Relaxed surfaces of Nb2Se4Sn2Cl3 (R3)

Miller indices refer to the conventional cell with roughly a = 6.9 Å, c = 43.1 Å. A slab's termination, or an adsorbate's site, needn't be the most stable one. Unless it was free, the lattice is the bulk crystal's, which may come from another functional.

A (0001) slab (6 Cl, 4 Nb, 8 Se and 4 Sn atoms), relaxed in r2SCAN+rVV10:
22
Lattice="6.9569 0 0 -3.4784 6.0248 0 0 0 25.9232" pbc="T T F"
Cl -1.304 2.271 7.339
Cl 2.164 3.76 7.339
Cl -0.86 6.019 7.339
Sn 0 4.017 8.761
Sn 3.478 2.008 8.899
Se 0 0 11.221
Se -1.738 3.018 11.334
Se 1.734 3.01 11.334
Se 0.004 6.021 11.334
Nb 0.001 1.908 12.964
Nb 3.478 2.008 12.965
Nb -1.826 5.07 12.964
Nb 1.826 5.071 12.964
Se -1.733 3.01 14.593
Se 1.738 3.019 14.593
Se -0.005 6.021 14.593
Se 0 0 14.706
Sn 3.478 2.008 17.039
Sn 0 4.017 17.168
Cl 1.303 2.27 18.592
Cl -2.165 3.762 18.592
Cl 0.861 6.019 18.592
